Relaxed structures from a DFT study of Ga on Mo's site at the 1/2⟨111⟩ screw dislocation in Mo (Im-3m)

They can include metastable forms and reference structures, such as a clean host or a free molecule. Learned potentials proposed many of the starting structures, and made any amorphous part.

The defect in the dipole's cell (GaMo692), relaxed in PBEsol with the first 510 atoms held:
693
Lattice="26.8772 -24.396 1.3538 26.8772 24.396 -1.3538 0 0 8.1315" pbc="T T T"
Mo 27.551 21.079 -1.038
Mo 14.741 12.197 -0.55
Mo 18.612 9.994 -0.378
Mo 18.611 14.401 -0.379
Mo 33.944 14.419 -0.445
Mo 18.619 5.584 -0.28
Mo 22.465 7.778 -0.258
Mo 26.304 9.98 -0.275
Mo 22.466 12.197 -0.3
Mo 30.128 12.197 -0.337
Mo 26.304 14.414 -0.275
Mo 22.464 16.616 -0.258
Mo 30.125 16.645 -0.294
Mo 26.291 5.543 -0.197
Mo 26.291 18.851 -0.195
Mo 30.104 21.093 -0.162
Mo 18.591 1.157 -0.052
Mo 9.552 3.385 -0.087
Mo 22.445 3.35 -0.132
Mo 26.25 1.105 -0.048
Mo 26.25 23.29 -0.046
Mo 9.573 7.785 0.066
Mo 18.54 -3.298 0.217
Mo 14.756 -1.093 0.219
Mo 46.767 -3.369 0.291
Mo 13.46 5.582 0.335
Mo 13.452 9.99 0.295
Mo 36.489 14.414 0.348
Mo 4.481 -1.073 0.375
Mo 50.574 -1.123 0.409
Mo 14.707 -5.544 0.492
Mo 8.275 1.167 0.533
Mo 17.328 7.789 0.514
Mo 17.321 12.197 0.467
Mo 32.671 16.646 0.538
Mo 37.745 -9.991 0.606
Mo 4.43 3.369 0.609
Mo 21.183 9.991 0.593
Mo 28.854 9.975 0.601
Mo 25.027 12.197 0.622
Mo 21.183 14.403 0.593
Mo 28.854 14.42 0.602
Mo 10.887 -7.77 0.749
Mo 13.476 1.164 0.683
Mo 17.332 3.379 0.684
Mo 21.181 5.573 0.682
Mo 25.023 7.767 0.661
Mo 25.022 16.627 0.661
Mo 21.18 18.821 0.681
Mo 28.843 18.864 0.685
Mo 41.624 -7.786 0.834
Mo 10.882 -3.336 0.824
Mo 24.998 3.333 0.777
Mo 8.274 5.585 0.841
Mo 24.997 21.062 0.779
Mo 24.946 -1.106 0.948
Mo 21.143 1.14 0.86
Mo 7.066 -5.528 0.996
Mo 28.752 -3.35 1.032
Mo 17.288 -1.068 1.019
Mo 24.905 -18.852 1.096
Mo 45.495 -5.585 1.072
Mo 24.905 -5.544 1.097
Mo 21.092 -3.304 1.065
Mo 12.16 3.405 1.129
Mo 12.16 7.783 1.13
Mo 32.578 -18.811 1.182
Mo 21.071 -16.646 1.194
Mo 28.732 -16.617 1.158
Mo 24.893 -14.415 1.175
Mo 21.069 -12.198 1.237
Mo 28.731 -12.198 1.2
Mo 24.893 -9.98 1.175
Mo 21.071 -7.75 1.196
Mo 28.732 -7.779 1.159
Mo 49.321 -3.351 1.222
Mo 7.031 -1.067 1.238
Mo 32.585 -14.402 1.279
Mo 17.252 -9.977 1.346
Mo 32.585 -9.994 1.279
Mo 17.254 -5.528 1.26
Mo 16.033 9.992 1.327
Mo 16.033 14.403 1.326
Mo 35.217 16.638 1.335
Mo 36.455 -12.198 1.45
Mo 36.449 -7.785 1.418
Mo 13.438 -3.337 1.432
Mo 3.176 1.141 1.397
Mo 49.269 1.088 1.41
Mo 16.046 5.584 1.418
Mo 31.4 14.422 1.449
Mo 13.433 -7.771 1.506
Mo 19.9 7.787 1.502
Mo 23.747 9.985 1.53
Mo 19.897 12.197 1.456
Mo 27.58 12.197 1.513
Mo 23.747 14.409 1.53
Mo 19.899 16.607 1.502
Mo 31.394 18.871 1.538
Mo 40.328 -9.991 1.648
Mo 10.846 1.166 1.581
Mo 6.988 3.379 1.576
Mo 19.891 3.368 1.649
Mo 23.737 5.558 1.61
Mo 27.576 7.757 1.552
Mo 27.576 16.637 1.553
Mo 23.736 18.836 1.611
Mo 16.045 1.166 1.726
Mo 27.551 21.079 1.672
Mo 27.5 -23.273 1.845
Mo 9.613 -5.544 1.763
Mo 27.5 -1.123 1.845
Mo 23.697 1.122 1.766
Mo 23.645 -21.079 1.938
Mo 44.204 -7.79 1.866
Mo 23.645 -3.317 1.94
Mo 19.838 -1.074 1.882
Mo 10.861 5.582 1.923
Mo 27.46 -18.837 2
Mo 27.46 -5.559 2.001
Mo 5.78 -3.297 2.04
Mo 9.564 -1.092 2.039
Mo 23.621 -16.638 2.058
Mo 31.297 -16.608 2.109
Mo 27.449 -14.409 2.081
Mo 23.616 -12.198 2.098
Mo 27.449 -9.986 2.081
Mo 23.62 -7.758 2.059
Mo 31.297 -7.788 2.109
Mo 19.802 -5.525 2.075
Mo 15.989 -3.308 2.129
Mo 19.796 -14.423 2.162
Mo 31.3 -12.198 2.155
Mo 19.796 -9.974 2.163
Mo 1.927 -1.089 2.201
Mo 48.02 -1.142 2.214
Mo 14.747 7.785 2.193
Mo 14.741 12.197 2.161
Mo 35.164 -14.403 2.285
Mo 35.163 -9.993 2.284
Mo 15.98 -7.759 2.277
Mo 51.823 1.105 2.303
Mo 5.729 1.157 2.31
Mo 14.768 3.384 2.347
Mo 18.612 9.994 2.332
Mo 18.611 14.401 2.332
Mo 33.944 14.419 2.266
Mo 18.619 5.584 2.431
Mo 26.304 9.98 2.436
Mo 22.466 12.197 2.411
Mo 30.128 12.197 2.373
Mo 26.304 14.414 2.436
Mo 30.125 16.645 2.417
Mo 39.037 -12.198 2.483
Mo 12.16 -9.986 2.483
Mo 39.036 -7.784 2.481
Mo 12.16 -5.555 2.483
Mo 12.159 -1.109 2.486
Mo 26.291 5.543 2.514
Mo 22.465 7.778 2.452
Mo 22.464 16.616 2.452
Mo 26.291 18.851 2.515
Mo 30.104 21.093 2.549
Mo 9.552 3.385 2.624
Mo 22.445 3.35 2.579
Mo 26.25 1.105 2.663
Mo 18.591 1.157 2.659
Mo 26.25 23.29 2.665
Mo 26.199 -21.062 2.832
Mo 8.331 -3.307 2.838
Mo 26.198 -3.333 2.834
Mo 22.392 -1.089 2.766
Mo 9.573 7.785 2.777
Mo 22.353 -18.865 2.926
Mo 30.016 -18.822 2.929
Mo 26.174 -16.628 2.949
Mo 26.174 -7.768 2.95
Mo 30.016 -5.574 2.929
Mo 22.352 -5.531 2.928
Mo 18.54 -3.298 2.928
Mo 14.756 -1.093 2.93
Mo 22.342 -14.42 3.009
Mo 30.013 -14.404 3.018
Mo 26.17 -12.198 2.989
Mo 22.342 -9.975 3.01
Mo 30.013 -9.992 3.018
Mo 46.767 -3.369 3.001
Mo 13.46 5.582 3.046
Mo 13.452 9.99 3.005
Mo 33.869 -16.606 3.099
Mo 18.525 -12.198 3.116
Mo 33.875 -12.198 3.144
Mo 18.525 -7.75 3.074
Mo 33.869 -7.79 3.097
Mo 4.481 -1.073 3.086
Mo 50.574 -1.123 3.12
Mo 36.489 14.414 3.059
Mo 14.707 -5.544 3.203
Mo 8.275 1.167 3.243
Mo 17.328 7.789 3.224
Mo 17.321 12.197 3.178
Mo 32.671 16.646 3.249
Mo 37.745 -14.406 3.317
Mo 14.708 -9.982 3.263
Mo 37.745 -9.991 3.316
Mo 4.43 3.369 3.32
Mo 21.183 9.991 3.303
Mo 28.854 9.975 3.312
Mo 25.027 12.197 3.332
Mo 21.183 14.403 3.303
Mo 28.854 14.42 3.313
Mo 13.476 1.164 3.394
Mo 17.332 3.379 3.394
Mo 21.181 5.573 3.393
Mo 25.023 7.767 3.371
Mo 25.022 16.627 3.372
Mo 21.18 18.821 3.392
Mo 28.844 18.864 3.396
Mo 10.887 -7.77 3.459
Mo 41.624 -7.786 3.545
Mo 10.882 -3.336 3.535
Mo 24.998 3.333 3.488
Mo 24.997 21.062 3.489
Mo 21.143 1.14 3.571
Mo 8.274 5.585 3.552
Mo 28.753 -21.045 3.743
Mo 7.066 -5.528 3.707
Mo 28.752 -3.35 3.743
Mo 17.288 -1.068 3.73
Mo 24.946 -1.106 3.658
Mo 24.905 -18.852 3.806
Mo 45.495 -5.585 3.782
Mo 24.905 -5.544 3.808
Mo 21.092 -3.304 3.775
Mo 12.16 3.405 3.839
Mo 12.16 7.783 3.84
Mo 32.578 -18.811 3.893
Mo 21.071 -16.646 3.905
Mo 28.732 -16.617 3.869
Mo 24.893 -14.415 3.885
Mo 21.069 -12.198 3.948
Mo 28.731 -12.198 3.911
Mo 24.893 -9.98 3.886
Mo 21.071 -7.75 3.906
Mo 28.732 -7.779 3.869
Mo 49.321 -3.351 3.932
Mo 7.031 -1.067 3.949
Mo 32.585 -14.402 3.989
Mo 32.585 -9.994 3.989
Mo 17.254 -5.528 3.97
Mo 16.033 9.992 4.037
Mo 16.033 14.403 4.036
Mo 35.217 16.638 4.045
Mo 17.253 -9.977 4.056
Mo 36.449 -7.785 4.129
Mo 13.438 -3.337 4.143
Mo 3.176 1.141 4.108
Mo 49.269 1.088 4.12
Mo 16.046 5.584 4.129
Mo 36.455 -12.198 4.161
Mo 13.433 -7.771 4.217
Mo 19.9 7.787 4.213
Mo 23.747 9.985 4.24
Mo 19.897 12.197 4.166
Mo 27.58 12.197 4.223
Mo 23.747 14.409 4.24
Mo 31.4 14.422 4.159
Mo 19.899 16.607 4.212
Mo 31.394 18.871 4.248
Mo 10.846 1.166 4.292
Mo 6.988 3.379 4.286
Mo 23.737 5.558 4.321
Mo 27.576 7.757 4.262
Mo 27.576 16.637 4.264
Mo 23.736 18.836 4.321
Mo 40.328 -9.991 4.359
Mo 16.045 1.166 4.437
Mo 19.891 3.368 4.359
Mo 27.551 21.079 4.383
Mo 9.613 -5.544 4.473
Mo 23.697 1.122 4.476
Mo 27.5 -23.273 4.556
Mo 23.645 -21.079 4.649
Mo 44.204 -7.79 4.576
Mo 19.838 -1.074 4.593
Mo 27.5 -1.123 4.556
Mo 10.861 5.582 4.634
Mo 27.46 -18.837 4.71
Mo 27.46 -5.559 4.711
Mo 23.645 -3.317 4.651
Mo 9.564 -1.092 4.749
Mo 23.621 -16.638 4.768
Mo 31.297 -16.608 4.82
Mo 27.449 -14.409 4.792
Mo 23.616 -12.198 4.809
Mo 27.449 -9.986 4.792
Mo 23.62 -7.758 4.77
Mo 31.297 -7.788 4.819
Mo 19.802 -5.525 4.785
Mo 5.78 -3.298 4.751
Mo 15.989 -3.308 4.839
Mo 19.796 -14.423 4.873
Mo 31.3 -12.198 4.865
Mo 19.796 -9.974 4.874
Mo 1.927 -1.089 4.911
Mo 48.02 -1.142 4.924
Mo 14.747 7.785 4.903
Mo 14.741 12.197 4.871
Mo 35.164 -14.403 4.996
Mo 35.163 -9.993 4.995
Mo 15.98 -7.759 4.987
Mo 51.823 1.105 5.013
Mo 5.729 1.157 5.021
Mo 18.612 9.994 5.043
Mo 18.611 14.401 5.042
Mo 33.944 14.419 4.976
Mo 14.768 3.384 5.058
Mo 18.619 5.584 5.141
Mo 26.304 9.98 5.146
Mo 22.466 12.197 5.121
Mo 30.128 12.197 5.084
Mo 26.304 14.414 5.146
Mo 30.125 16.645 5.127
Mo 39.037 -12.198 5.193
Mo 12.16 -9.986 5.193
Mo 39.036 -7.784 5.192
Mo 12.16 -5.555 5.193
Mo 12.159 -1.109 5.196
Mo 26.291 5.543 5.224
Mo 22.465 7.778 5.163
Mo 22.464 16.616 5.163
Mo 26.291 18.851 5.226
Mo 9.552 3.385 5.334
Mo 22.445 3.35 5.289
Mo 30.104 21.093 5.259
Mo 26.25 1.105 5.373
Mo 18.591 1.157 5.369
Mo 26.25 23.29 5.375
Mo 26.199 -21.062 5.543
Mo 8.331 -3.307 5.549
Mo 26.198 -3.333 5.544
Mo 22.392 -1.089 5.476
Mo 9.573 7.785 5.487
Mo 22.353 -18.865 5.636
Mo 30.016 -18.822 5.64
Mo 30.016 -5.574 5.639
Mo 22.352 -5.531 5.639
Mo 18.54 -3.298 5.638
Mo 14.756 -1.093 5.64
Mo 26.174 -16.628 5.66
Mo 22.342 -14.42 5.719
Mo 30.013 -14.404 5.729
Mo 26.17 -12.198 5.7
Mo 22.342 -9.975 5.72
Mo 30.013 -9.992 5.729
Mo 26.174 -7.768 5.661
Mo 46.767 -3.369 5.712
Mo 13.452 9.99 5.716
Mo 33.869 -16.606 5.809
Mo 18.525 -12.198 5.827
Mo 18.525 -7.75 5.785
Mo 33.869 -7.79 5.808
Mo 4.481 -1.073 5.796
Mo 50.574 -1.123 5.83
Mo 13.46 5.582 5.756
Mo 36.489 14.414 5.769
Mo 33.875 -12.198 5.854
Mo 14.707 -5.544 5.913
Mo 17.328 7.789 5.935
Mo 17.321 12.197 5.888
Mo 37.745 -14.406 6.027
Mo 14.708 -9.982 5.973
Mo 37.745 -9.991 6.027
Mo 8.275 1.167 5.954
Mo 4.43 3.369 6.03
Mo 21.183 9.991 6.014
Mo 28.854 9.975 6.022
Mo 25.027 12.197 6.043
Mo 21.183 14.403 6.014
Mo 28.854 14.42 6.024
Mo 32.671 16.646 5.96
Mo 13.476 1.164 6.105
Mo 17.332 3.379 6.105
Mo 21.181 5.573 6.103
Mo 25.023 7.767 6.082
Mo 25.022 16.627 6.083
Mo 21.18 18.821 6.103
Mo 28.844 18.864 6.107
Mo 10.887 -7.77 6.17
Mo 10.882 -3.336 6.245
Mo 24.998 3.333 6.198
Mo 24.997 21.062 6.2
Mo 41.624 -7.786 6.255
Mo 21.143 1.14 6.281
Mo 8.274 5.585 6.262
Mo 7.066 -5.528 6.417
Mo 17.288 -1.068 6.44
Mo 24.946 -1.106 6.369
Mo 28.753 -21.045 6.454
Mo 24.905 -18.852 6.517
Mo 45.495 -5.585 6.493
Mo 24.905 -5.544 6.518
Mo 28.752 -3.35 6.453
Mo 21.092 -3.304 6.486
Mo 32.578 -18.811 6.603
Mo 21.071 -16.646 6.615
Mo 28.732 -16.617 6.579
Mo 24.893 -14.415 6.596
Mo 28.731 -12.198 6.621
Mo 24.893 -9.98 6.596
Mo 21.071 -7.75 6.617
Mo 28.732 -7.779 6.58
Mo 49.321 -3.351 6.643
Mo 12.16 3.405 6.55
Mo 12.16 7.783 6.551
Mo 32.585 -14.402 6.7
Mo 21.069 -12.198 6.658
Mo 32.585 -9.994 6.7
Mo 17.254 -5.528 6.681
Mo 7.031 -1.067 6.659
Mo 16.033 9.992 6.748
Mo 16.033 14.403 6.747
Mo 17.253 -9.977 6.767
Mo 36.449 -7.785 6.839
Mo 3.176 1.141 6.819
Mo 49.269 1.088 6.83
Mo 16.046 5.584 6.839
Mo 35.217 16.638 6.756
Mo 36.455 -12.198 6.871
Mo 13.433 -7.771 6.927
Mo 13.438 -3.337 6.854
Mo 19.9 7.787 6.924
Mo 19.897 12.197 6.877
Mo 27.58 12.197 6.934
Mo 31.4 14.422 6.87
Mo 19.899 16.607 6.923
Mo 10.846 1.166 7.003
Mo 6.988 3.379 6.997
Mo 23.737 5.558 7.032
Mo 27.576 7.757 6.973
Mo 23.747 9.985 6.951
Mo 23.747 14.409 6.951
Mo 27.576 16.637 6.974
Mo 23.736 18.836 7.032
Mo 31.394 18.871 6.959
Mo 40.328 -9.991 7.069
Mo 16.045 1.166 7.148
Mo 19.891 3.368 7.07
Mo 9.613 -5.544 7.184
Mo 23.697 1.122 7.187
Mo 27.5 -23.273 7.266
Mo 44.204 -7.79 7.287
Mo 19.838 -1.074 7.304
Mo 27.5 -1.123 7.266
Mo 10.861 5.582 7.345
Mo 23.645 -21.079 7.359
Mo 27.46 -18.837 7.421
Mo 27.46 -5.559 7.421
Mo 23.645 -3.317 7.361
Mo 23.621 -16.638 7.479
Mo 31.297 -16.608 7.53
Mo 27.449 -14.409 7.502
Mo 23.616 -12.198 7.519
Mo 27.449 -9.986 7.502
Mo 23.62 -7.758 7.48
Mo 31.297 -7.788 7.529
Mo 19.802 -5.525 7.496
Mo 5.78 -3.297 7.462
Mo 15.989 -3.308 7.55
Mo 9.564 -1.092 7.46
Mo 19.796 -14.423 7.583
Mo 31.3 -12.198 7.575
Mo 19.796 -9.974 7.584
Mo 1.927 -1.089 7.622
Mo 48.02 -1.142 7.634
Mo 14.747 7.785 7.614
Mo 35.164 -14.403 7.705
Mo 35.163 -9.993 7.705
Mo 15.98 -7.759 7.698
Mo 51.823 1.105 7.724
Mo 5.729 1.157 7.732
Mo 14.768 3.384 7.769
Mo 39.037 -12.198 7.903
Mo 12.16 -9.986 7.904
Mo 39.036 -7.784 7.902
Mo 12.16 -5.555 7.904
Mo 12.159 -1.109 7.907
Mo 22.392 -1.089 8.187
Mo 26.199 -21.062 8.253
Mo 22.353 -18.865 8.346
Mo 30.016 -5.574 8.349
Mo 22.352 -5.531 8.349
Mo 8.33 -3.307 8.26
Mo 26.198 -3.333 8.254
Mo 30.016 -18.822 8.35
Mo 26.174 -16.628 8.37
Mo 22.342 -14.42 8.429
Mo 30.013 -14.404 8.439
Mo 26.17 -12.198 8.41
Mo 22.342 -9.975 8.43
Mo 30.013 -9.992 8.439
Mo 26.174 -7.768 8.371
Mo 33.869 -16.606 8.519
Mo 18.525 -12.198 8.537
Mo 18.525 -7.75 8.495
Mo 33.869 -7.79 8.518
Mo 33.875 -12.198 8.564
Mo 37.745 -14.406 8.737
Mo 14.708 -9.982 8.684
Mo 28.753 -21.045 9.164
Mo 37.763 12.194 -0.621
Mo 33.948 9.971 -0.44
Mo 30.125 7.75 -0.29
Mo 30.1 3.303 -0.151
Mo 44.134 5.523 -0.115
Mo 40.359 3.339 -0.001
Mo 40.305 7.756 0.137
Mo 33.868 -3.375 0.231
Mo 37.714 -1.142 0.233
Mo 40.31 12.195 0.162
Mo 42.919 -1.168 0.347
Mo 36.491 9.973 0.348
Mo 36.458 5.541 0.432
Mo 46.72 1.071 0.516
Mo 32.673 7.748 0.547
Mo 32.672 12.198 0.497
Mo 37.739 -5.577 0.569
Mo 32.638 3.294 0.716
Mo 42.877 3.302 0.741
Mo 28.842 5.531 0.689
Mo 46.683 5.525 0.711
Mo 36.408 1.082 0.793
Mo 28.801 1.088 0.853
Mo 39.06 1.166 0.929
Mo 42.853 7.753 0.905
Mo 41.641 -3.382 0.974
Mo 32.603 -1.158 0.975
Mo 39.007 5.497 1.073
Mo 39.036 9.978 1.122
Mo 32.579 -5.584 1.185
Mo 17.251 -14.422 1.338
Mo 36.431 -3.375 1.271
Mo 45.468 -1.16 1.291
Mo 35.217 7.752 1.344
Mo 35.217 12.196 1.303
Mo 41.629 1.083 1.528
Mo 35.186 3.302 1.537
Mo 31.402 9.972 1.451
Mo 45.428 3.295 1.556
Mo 31.389 5.524 1.552
Mo 40.335 -5.58 1.686
Mo 27.549 3.316 1.676
Mo 31.352 1.072 1.751
Mo 41.582 5.539 1.814
Mo 35.145 -1.162 1.917
Mo 41.581 9.974 1.899
Mo 31.308 -3.369 1.971
Mo 44.207 -3.379 2.026
Mo 40.335 -1.168 1.969
Mo 37.762 7.756 2.098
Mo 37.763 12.194 2.091
Mo 35.153 -5.582 2.199
Mo 37.728 3.322 2.212
Mo 15.979 -12.201 2.305
Mo 44.168 1.065 2.349
Mo 33.946 9.976 2.272
Mo 47.97 3.303 2.412
Mo 33.934 5.523 2.378
Mo 30.126 7.75 2.422
Mo 39.037 -3.396 2.49
Mo 33.889 1.058 2.648
Mo 30.098 3.303 2.561
Mo 44.131 5.522 2.592
Mo 40.328 3.33 2.722
Mo 42.921 -5.585 2.766
Mo 30.053 -1.142 2.762
Mo 40.299 7.748 2.835
Mo 33.869 -3.377 2.945
Mo 37.711 -1.153 2.946
Mo 40.31 12.197 2.871
Mo 18.524 -16.648 3.064
Mo 42.916 -1.171 3.053
Mo 36.485 5.536 3.136
Mo 36.49 9.974 3.057
Mo 46.72 1.07 3.227
Mo 32.674 12.195 3.207
Mo 37.738 -5.577 3.28
Mo 32.676 7.749 3.256
Mo 32.656 3.294 3.424
Mo 42.87 3.302 3.446
Mo 28.84 5.533 3.399
Mo 46.684 5.526 3.422
Mo 36.424 1.073 3.499
Mo 28.799 1.085 3.563
Mo 42.852 7.755 3.617
Mo 41.64 -3.385 3.683
Mo 32.607 -1.157 3.686
Mo 39.098 1.095 3.657
Mo 39.044 5.547 3.804
Mo 39.038 9.976 3.834
Mo 32.58 -5.583 3.895
Mo 17.253 -14.422 4.047
Mo 36.429 -3.376 3.983
Mo 45.468 -1.159 4.001
Mo 35.218 12.197 4.015
Mo 35.227 7.739 4.059
Mo 41.653 1.079 4.236
Mo 35.202 3.3 4.241
Mo 31.4 9.973 4.163
Mo 45.425 3.295 4.264
Mo 31.394 5.521 4.263
Mo 40.335 -5.582 4.398
Mo 27.551 3.316 4.387
Mo 31.353 1.073 4.464
Mo 41.595 5.542 4.519
Mo 35.155 -1.151 4.641
Mo 41.583 9.978 4.607
Mo 31.307 -3.369 4.682
Mo 44.207 -3.38 4.736
Mo 40.349 -1.174 4.691
Mo 37.766 7.761 4.808
Mo 37.764 12.193 4.8
Mo 35.154 -5.582 4.911
Mo 37.786 3.326 4.87
Mo 15.979 -12.201 5.016
Mo 33.948 9.972 4.98
Mo 44.174 1.065 5.061
Mo 47.972 3.302 5.123
Mo 33.944 5.526 5.083
Mo 30.127 7.749 5.131
Mo 39.034 -3.393 5.198
Mo 30.096 3.303 5.268
Mo 44.137 5.526 5.303
Mo 33.908 1.065 5.355
Mo 40.358 3.332 5.411
Mo 42.921 -5.584 5.477
Mo 30.053 -1.142 5.471
Mo 37.712 -1.136 5.649
Mo 40.309 7.76 5.555
Mo 40.311 12.196 5.583
Mo 33.867 -3.376 5.652
Mo 18.524 -16.647 5.773
Mo 42.924 -1.171 5.769
Mo 36.492 9.974 5.77
Mo 46.719 1.072 5.937
Mo 36.513 5.502 5.86
Mo 32.674 12.196 5.918
Mo 37.738 -5.577 5.99
Mo 32.674 7.748 5.967
Mo 32.646 3.295 6.134
Mo 28.841 5.531 6.11
Mo 46.683 5.524 6.132
Mo 36.466 1.138 6.218
Mo 42.887 3.303 6.155
Mo 28.8 1.087 6.275
Mo 42.855 7.753 6.328
Mo 41.641 -3.381 6.395
Mo 32.605 -1.157 6.397
Mo 39.102 1.116 6.369
Mo 39.06 5.548 6.508
Mo 39.037 9.977 6.544
Mo 32.581 -5.583 6.606
Mo 36.432 -3.371 6.694
Mo 45.469 -1.159 6.713
Mo 35.217 12.195 6.725
Mo 17.251 -14.421 6.759
Mo 35.22 7.75 6.761
Mo 31.402 9.973 6.872
Mo 41.653 1.088 6.952
Mo 35.158 3.316 6.951
Mo 45.423 3.296 6.977
Mo 31.391 5.522 6.97
Mo 40.334 -5.579 7.107
Mo 27.546 3.316 7.097
Mo 31.354 1.072 7.17
Mo 41.597 5.538 7.232
Mo 35.15 -1.159 7.339
Mo 41.581 9.973 7.319
Mo 31.307 -3.369 7.392
Mo 44.209 -3.38 7.448
Mo 40.342 -1.166 7.397
Mo 37.764 7.759 7.519
Mo 35.153 -5.582 7.621
Ga 37.743 3.284 7.612
Mo 15.981 -12.199 7.726
Mo 44.171 1.064 7.775
Mo 47.974 3.303 7.833
Mo 33.928 5.529 7.795
Mo 39.038 -3.391 7.911
Mo 33.891 1.064 8.062
Mo 42.92 -5.584 8.187
Mo 30.053 -1.142 8.182
Mo 18.525 -16.647 8.485
